Relaxed structures: Au on InAlP2(110)

The contact is strained to fit the semiconductor's face, in one or more orientations, and the learned potential PET-MAD chose the terminations. DFT then relaxed each cell, with the semiconductor's middle held.

A periodic cell with two interfaces (Al18Au36In14P28), relaxed in r2SCAN:
96
Lattice="4.0118 5.692 0 -4.0118 5.692 0 2.0301 -1.7453 44.0999" pbc="T T T"
In -2.006 2.846 0
In 2.006 2.846 0
P 0 4.398 0
P 0 10.09 0
Al 0 5.692 2.006
Al 4.012 5.692 2.006
P -2.006 6.986 2.006
P 2.006 6.986 2.006
In 2.006 2.846 4.012
P 0 4.398 4.012
In 2.006 8.538 4.012
P 0 10.09 4.012
Al 0 5.692 6.018
Al 4.012 5.692 6.018
P -2.006 6.986 6.018
P 2.006 6.986 6.018
In 1.999 2.836 8.039
P -0.006 4.401 8.034
In 2 8.538 8.019
P -0.007 10.088 8.015
Al -0.013 5.691 10.045
Al 4.003 5.7 10.004
P 1.994 6.984 10.025
P -2.016 6.993 10.069
In 1.986 8.557 12.01
P -0.021 10.087 11.986
In 1.991 2.846 12.1
P -0.015 4.398 12.06
Al 4.006 5.622 14.008
P 1.973 6.972 14.005
Al -0.014 5.614 14.118
P -2.01 6.987 14.136
Au 2.488 4.704 15.961
Al 2.098 8.128 16.024
Al 1.634 2.358 16.214
Au -2.911 4.703 16.163
Au -0.173 4.33 16.298
Au -0.264 1.238 17.579
Au 1.054 6.605 17.772
Au -1.653 6.522 18.153
Au -1.899 3.593 18.568
Au 1.982 3.697 18.578
Au 4.076 5.177 19.854
Au 0.033 5.138 20.037
Au 0.021 8.012 20.008
Au 0.053 2.282 20.165
Au 2.052 0.87 21.54
Au -2.028 3.73 21.543
Au 2.093 3.769 21.541
Au 2.034 6.571 21.514
Au 0.035 2.303 23.095
Au 0.039 5.158 23.075
Au 4.045 5.178 23.086
Au 0.027 7.985 23.081
Au 2.045 0.888 24.617
Au -1.966 3.743 24.606
Au 2.039 3.74 24.609
Au 2.037 6.583 24.613
Au 0.035 2.305 26.146
Au 0.036 8 26.14
Au 0.037 5.182 26.165
Au 4.049 5.184 26.161
Au -1.973 3.758 27.597
Au 2.045 3.764 27.6
Au 2.041 0.862 27.755
Au 2.046 6.556 27.751
Au 0.041 2.367 29.116
Au 0.042 8.054 29.119
Au 0.031 5.235 29.541
Au 4.039 5.236 29.558
Al -1.972 3.776 30.227
Al 2.04 3.769 30.228
In 0.032 1.002 31.855
In 0.031 6.683 31.857
P 2.042 2.554 32.221
P 2.035 8.247 32.217
P 0.031 5.219 34
P 4.042 5.228 34
Al -1.979 3.933 34.132
Al 2.04 3.933 34.134
In 0.027 1.077 36.03
In 0.027 6.766 36.029
P 2.034 2.631 36.11
P 2.032 8.324 36.109
Al -1.982 3.947 38.082
Al 2.03 3.947 38.082
P 0.024 5.241 38.082
P 4.036 5.241 38.082
In 0.024 1.101 40.088
P 2.03 2.653 40.088
In 0.024 6.793 40.088
P 2.03 8.345 40.088
Al -1.982 3.947 42.094
Al 2.03 3.947 42.094
P 0.024 5.241 42.094
P 4.036 5.241 42.094

A periodic cell with two interfaces (Al26Au55In21P45), relaxed in r2SCAN:
147
Lattice="0 5.692 0 -12.0354 0 0 3.8836 0.0602 44.9276" pbc="T T T"
In -10.03 2.846 0
In -6.018 2.846 0
In -2.006 2.846 0
P -8.024 4.398 0
P -4.012 4.398 0
P 0 4.398 0
P -10.029 1.294 2.006
P -6.018 1.294 2.006
P -2.006 1.294 2.006
Al -8.024 5.692 2.006
Al -4.012 5.692 2.006
Al 0 5.692 2.006
In -10.029 2.846 4.012
In -6.018 2.846 4.012
In -2.006 2.846 4.012
P -8.024 4.398 4.012
P -4.012 4.398 4.012
P 0 4.398 4.012
P -10.029 1.294 6.018
P -6.018 1.294 6.018
P -2.006 1.294 6.018
Al -8.024 5.692 6.018
Al -4.012 5.692 6.018
Al 0 5.692 6.018
In -10.041 2.829 8.047
In -6.025 2.84 8.036
In -1.996 2.839 8.037
P -8.035 4.386 8.022
P -4.011 4.385 8.011
P 0.002 4.4 8.041
P -6.027 1.274 10.04
Al -8.038 5.682 10.027
Al -4.002 5.696 10.002
P -10.038 1.292 10.078
P -1.998 1.294 10.053
Al -0.003 5.675 10.072
In -6.03 2.854 12.031
P -8.035 4.387 12.031
P -4.02 4.376 11.97
In -10.043 2.84 12.11
In -2.028 2.826 12.093
P -0.015 4.376 12.098
P -2.085 1.175 14.028
Al -7.995 5.71 14.007
P -10.028 1.251 14.114
P -5.966 1.324 14.09
Al -4.091 5.53 14.055
Al -0.032 5.628 14.147
Au -5.047 3.355 15.242
Au -2.521 2.29 16.051
Au -9.648 2.507 16.097
Au -7.485 4.404 16.05
Au -0.566 4.346 16.255
Au -6.794 1.5 16.462
Au -3.451 5.047 16.52
Au -10.006 5.271 16.701
Au -0.085 1.403 16.903
Au -5.106 3.29 18.417
Au -5.097 0.47 18.534
Au -8.015 3.131 18.519
Au -8.038 0.299 18.601
Au -2.168 0.58 18.6
Au 1.03 3.329 18.589
Au -2.174 3.412 18.563
Al 1.065 0.452 18.984
Au -9.523 1.831 20.644
Au -6.543 1.835 20.63
Au -3.616 1.939 20.616
Au -0.536 1.911 20.569
Au -9.524 4.67 20.636
Au -6.525 4.654 20.612
Au -3.605 4.769 20.63
Au -0.539 4.768 20.577
Au -2.055 0.479 22.635
Au -2.045 3.315 22.635
Au -8.023 0.429 22.702
Au -5.077 0.451 22.682
Au 0.99 0.456 22.687
Au -8.039 3.292 22.699
Au -5.066 3.301 22.684
Au 0.976 3.3 22.668
Au -0.546 4.723 24.646
Au -9.523 1.893 24.715
Au -6.556 1.894 24.722
Au -3.572 1.869 24.691
Au -0.543 1.863 24.665
Au -3.568 4.729 24.7
Au -9.533 4.753 24.743
Au -6.537 4.745 24.795
Au -2.041 0.426 26.682
Au 0.986 0.464 26.723
Au -2.024 3.281 26.667
Au 0.963 3.302 26.669
Au -5.056 3.302 26.782
Au -8.071 3.385 26.821
Au -5.107 0.487 26.869
Au -8.02 0.565 26.895
Al -6.509 2.044 28.541
Au -0.498 4.616 28.732
Au -3.517 1.832 28.796
Au -0.533 1.84 28.761
Au 2.438 2.126 28.82
Au -3.551 4.593 28.781
Au 2.45 4.853 28.938
Au -6.622 4.621 28.989
P -6.189 1.284 30.796
P -2.091 1.452 30.825
Al -0.104 0.046 30.884
Al -4.104 0.063 30.867
P 1.959 1.251 30.952
Al -8.13 5.566 30.982
In -6.12 2.873 32.824
In -2.122 2.979 32.836
In 1.882 2.896 32.888
P -4.15 4.476 32.873
P -0.1 4.474 32.899
P -8.123 4.378 32.991
P -2.13 1.373 34.835
Al -8.137 0.061 34.929
Al -4.129 0.061 34.893
Al -0.125 0.07 34.904
P 1.884 1.347 34.902
P -6.127 1.351 34.866
In -6.134 2.899 36.887
In -2.132 2.888 36.883
In 1.877 2.909 36.903
P -8.142 4.449 36.919
P -4.129 4.455 36.898
P -0.134 4.455 36.903
Al -8.152 0.06 38.91
Al -4.14 0.06 38.91
Al -0.128 0.06 38.91
P -6.146 1.354 38.91
P -2.134 1.354 38.91
P 1.878 1.354 38.91
In -6.146 2.906 40.916
In -2.134 2.906 40.916
In 1.878 2.906 40.916
P -8.152 4.458 40.916
P -4.14 4.458 40.916
P -0.128 4.458 40.916
Al -8.152 0.06 42.922
Al -4.14 0.06 42.922
Al -0.128 0.06 42.922
P -6.146 1.354 42.922
P -2.134 1.354 42.922
P 1.878 1.354 42.922

A periodic cell with two interfaces (Al25Au47In21P43), relaxed in r2SCAN:
136
Lattice="4.0118 5.692 0 -8.0236 5.692 0 -1.9601 -2.8122 41.9585" pbc="T T T"
In -2.006 2.846 0
In 2.006 2.846 0
P -4.012 4.398 0
P 0 4.398 0
In -2.006 8.538 0
P -4.012 10.09 0
Al 0 0 2.006
P -2.006 1.294 2.006
Al -4.012 5.692 2.006
Al 0 5.692 2.006
P -6.018 6.986 2.006
P -2.006 6.986 2.006
In -2.006 2.846 4.012
In 2.006 2.846 4.012
P -4.012 4.398 4.012
P 0 4.398 4.012
In -2.006 8.538 4.012
P -4.012 10.09 4.012
Al 0 0 6.018
P -2.006 1.294 6.018
Al -4.012 5.692 6.018
Al 0 5.692 6.018
P -6.018 6.986 6.018
P -2.006 6.986 6.018
In -2.028 2.842 8.039
P -0.004 4.365 7.991
In -1.992 8.54 8.028
P -4.021 10.056 7.972
P -4.01 4.423 8.056
In -6.023 8.497 8.079
Al -0.022 -0.008 9.925
P -2.034 1.257 10.026
Al -0.029 5.67 9.969
Al -3.979 5.703 10.093
P -6.03 6.94 10.114
P -1.989 7.023 10.058
P -4.089 9.959 11.808
P -0.07 4.307 11.894
In -2.044 2.684 12.142
P -3.94 4.438 12.127
In -1.963 8.605 12.065
In 1.888 2.697 12.226
Al -0.485 -0.345 13.8
Al -0.255 5.324 13.996
P -1.786 7.143 14.135
Au -2.29 1.237 14.433
Al -3.403 5.174 14.394
Au 0.611 1.78 14.531
Au -4.994 8.696 14.814
Au -4.347 2.925 15.621
Au -1.625 3.764 15.604
Au -5.433 5.888 15.734
Au 1.01 4.57 16.051
Au -2.996 7.351 16.222
Au -8.206 5.333 16.3
Au -2.358 1.352 17.423
Au 0.356 2.145 17.469
Au -3.553 4.83 17.595
Au -0.917 5.93 17.62
Au -6.232 3.934 17.728
Au -4.983 8.706 17.722
Au -0.277 -0.217 19.136
Au -1.596 3.497 19.123
Au 1.05 4.482 19.085
Au -5.617 6.338 19.092
Au -4.261 2.53 19.198
Au -2.934 7.228 19.152
Au -2.268 1.089 20.641
Au 0.41 2.096 20.62
Au -4.952 8.747 20.631
Au -6.264 3.985 20.686
Au -3.606 4.924 20.699
Au -0.915 5.832 20.725
Au -0.228 -0.295 22.143
Au -4.286 2.524 22.215
Au -1.596 3.438 22.171
Au -5.613 6.426 22.176
Au -2.963 7.386 22.237
Au 1.086 4.304 22.275
Au -2.248 0.991 23.581
Au -3.636 5.049 23.657
Au -0.898 5.851 23.659
Au -6.303 4.148 23.784
Au -4.902 8.795 23.779
Au 0.394 1.901 23.874
Au -1.643 3.573 25.133
Au -4.32 2.786 25.21
Au 1.18 4.131 25.465
Au -2.932 7.667 25.537
Au -7.992 5.418 25.68
Au -5.614 6.875 25.78
Al -3.599 5.3 26.17
Au -2.252 1.106 26.32
Au -0.983 6.088 26.671
P -7.893 4.165 27.72
Al -5.853 8.516 27.727
P 0.016 4.132 27.819
Al -5.93 2.734 27.853
Al -1.979 2.817 28.058
P -3.982 4.105 28.112
In -7.921 5.665 29.804
P -5.991 7.324 29.837
In -3.954 0.019 29.893
P -1.915 1.504 30.019
P -5.968 1.575 29.952
In -3.994 5.781 30.004
Al -5.964 2.878 31.945
P -7.964 4.172 31.876
P 0.043 4.162 31.91
Al -5.971 8.575 31.884
Al -1.955 2.863 31.971
P -3.961 4.17 31.959
In -3.966 0.023 33.924
P -5.967 1.581 33.943
In -7.967 5.709 33.907
In -3.968 5.733 33.95
P -5.971 7.287 33.91
P -1.953 1.567 33.958
Al -5.972 2.88 35.941
Al -1.96 2.88 35.941
P -7.978 4.174 35.941
P -3.966 4.174 35.941
P 0.046 4.174 35.941
Al -5.972 8.572 35.941
In -3.966 0.034 37.947
P -5.972 1.586 37.947
P -1.96 1.586 37.947
In -7.978 5.726 37.947
In -3.966 5.726 37.947
P -5.972 7.278 37.947
Al -5.972 2.88 39.953
Al -1.96 2.88 39.953
Al 2.052 2.88 39.953
P -7.978 4.174 39.953
P -3.966 4.174 39.953
P 0.046 4.174 39.953

A periodic cell with two interfaces (Al35Au68In28P60), relaxed in r2SCAN:
191
Lattice="0 5.692 0 -16.0472 0 0 -8.0013 0.1389 44.0697" pbc="T T T"
In -14.041 2.846 0
In -10.03 2.846 0
In -6.018 2.846 0
In -2.006 2.846 0
P -12.035 4.398 0
P -8.024 4.398 0
P -4.012 4.398 0
P 0 4.398 0
P -14.041 1.294 2.006
P -10.03 1.294 2.006
P -6.018 1.294 2.006
P -2.006 1.294 2.006
Al -16.047 5.692 2.006
Al -12.035 5.692 2.006
Al -8.024 5.692 2.006
Al -4.012 5.692 2.006
In -14.041 2.846 4.012
In -10.03 2.846 4.012
In -6.018 2.846 4.012
In -2.006 2.846 4.012
P -16.047 4.398 4.012
P -12.035 4.398 4.012
P -8.024 4.398 4.012
P -4.012 4.398 4.012
P -14.041 1.294 6.018
P -10.03 1.294 6.018
P -6.018 1.294 6.018
P -2.006 1.294 6.018
Al -16.047 5.692 6.018
Al -12.035 5.692 6.018
Al -8.024 5.692 6.018
Al -4.012 5.692 6.018
In -14.062 2.841 8.038
In -10.02 2.846 8.027
In -6.01 2.831 8.049
P -16.064 4.393 8.028
P -12.042 4.38 7.993
P -8.012 4.394 8.031
P -4.013 4.397 8.04
In -2.014 2.825 8.054
P -10.027 1.278 10.026
Al -12.063 5.707 9.963
Al -8.014 5.689 10.042
P -14.069 1.293 10.051
P -6.014 1.298 10.087
P -2.012 1.282 10.084
Al -16.057 5.667 10.053
Al -4.014 5.675 10.068
P -12.065 4.352 11.892
In -10.013 2.884 11.994
In -18.039 2.825 12.117
In -14.058 2.804 12.11
In -6.029 2.851 12.116
P -16.046 4.382 12.07
P -8.018 4.427 12.075
P -4.008 4.371 12.082
Al -12.04 5.557 13.921
P -10.121 1.297 14.009
Al -4.004 5.7 14.043
P -14.012 1.211 14.11
Al -16.025 5.599 14.135
Al -8.052 5.698 14.114
P -18.022 1.273 14.167
P -6.033 1.306 14.178
Au -11.078 3.395 15.085
Au -15.871 4.139 16.122
Au -18.566 5.18 16.128
Au -18.234 2.439 16.203
Au -5.933 2.569 16.169
Au -8.244 4.34 16.197
Au -13.155 4.858 16.228
Au -5.445 5.29 16.172
Au -13.632 2.041 16.293
Au -9.401 1.487 16.351
Al -10.66 4.838 17.099
Au -12.224 0.685 18.526
Au -17.462 1.055 18.549
Au -6.507 1.151 18.55
Au -3.979 2.528 18.453
Au -17.505 3.914 18.545
Au -6.525 3.987 18.542
Au -14.886 5.365 18.52
Au -15.006 2.501 18.621
Au -9.358 3.112 18.62
Au -12.335 3.442 18.616
Au -3.954 5.381 18.577
Au -9.211 0.305 18.8
Au -10.985 2.163 20.819
Au -11.087 5.004 20.78
Au -13.834 1.159 20.892
Au -8.189 4.275 20.901
Au -16.468 5.475 20.916
Au -19.069 1.272 20.983
Au -8.085 1.45 21.001
Au -16.494 2.64 20.991
Au -5.531 2.752 20.951
Au -13.878 4.021 20.958
Au -19.053 4.135 21.004
Au -5.588 5.564 20.95
Au -12.085 0.942 23.092
Au -12.025 3.798 23.13
Au -9.406 5.489 23.101
Au -9.341 2.628 23.153
Au -17.325 1.218 23.327
Au -6.513 1.318 23.301
Au -14.663 2.494 23.284
Au -17.324 4.071 23.343
Au -6.656 4.151 23.28
Au -14.783 5.39 23.315
Au -20.041 5.564 23.345
Au -19.953 2.716 23.374
Au -10.395 1.047 25.439
Au -12.83 2.484 25.539
Au -7.624 2.726 25.531
Au -10.257 3.914 25.453
Au -12.957 5.35 25.474
Au -7.712 5.607 25.487
Au -15.375 3.824 25.64
Au -5.064 4.155 25.637
Au -18.377 5.544 25.576
Au -18.204 2.728 25.654
Au -15.713 1.024 25.84
Au -5.043 1.29 25.753
Au -8.656 1.547 27.779
Al -6.157 2.416 27.767
Au -11.364 4.885 27.801
Au -19.393 1.393 27.875
Au -11.421 2.133 27.93
Al -16.924 2.404 27.918
Au -8.61 4.349 27.883
Au -16.755 4.897 27.863
Au -14.329 2.416 27.96
Au -19.408 4.2 27.96
Au -14.054 5.161 28.147
Au -5.976 4.766 28.467
P -5.974 1.37 29.949
Al -12.036 0.103 30.019
P -17.909 1.416 29.98
P -10.045 1.449 29.951
Al -19.999 5.675 30.002
Al -8.039 5.735 29.969
P -14.049 1.41 30.1
Al -15.962 5.689 30.126
In -18.028 2.97 31.999
In -9.996 3.005 31.953
In -5.998 2.981 31.962
P -12.002 4.538 32.041
P -7.996 4.536 32.024
In -13.986 2.992 32.086
P -20.018 4.513 32.054
P -16.019 4.478 32.126
Al -20.035 0.137 34.049
Al -11.99 0.135 34.043
Al -7.998 0.142 34.027
P -22.037 1.437 33.994
P -18.031 1.424 34.02
P -9.996 1.447 33.986
Al -16.022 0.14 34.077
P -14.004 1.412 34.061
In -22.046 2.974 36.027
In -18.035 2.977 36.035
In -9.995 2.971 36.025
P -20.041 4.53 36.047
P -11.995 4.531 36.048
P -7.997 4.539 36.037
In -14.006 2.988 36.05
P -16.025 4.523 36.063
Al -20.037 0.139 38.052
Al -16.025 0.139 38.052
Al -12.013 0.139 38.052
Al -8.001 0.139 38.052
P -22.043 1.433 38.052
P -18.031 1.433 38.052
P -14.019 1.433 38.052
P -10.007 1.433 38.052
In -22.043 2.985 40.058
In -18.031 2.985 40.058
In -14.019 2.985 40.058
In -10.007 2.985 40.058
P -20.037 4.537 40.058
P -16.025 4.537 40.058
P -12.013 4.537 40.058
P -8.001 4.537 40.058
Al -20.037 0.139 42.064
Al -16.025 0.139 42.064
Al -12.013 0.139 42.064
Al -8.001 0.139 42.064
P -22.043 1.433 42.064
P -18.031 1.433 42.064
P -14.019 1.433 42.064
P -10.007 1.433 42.064
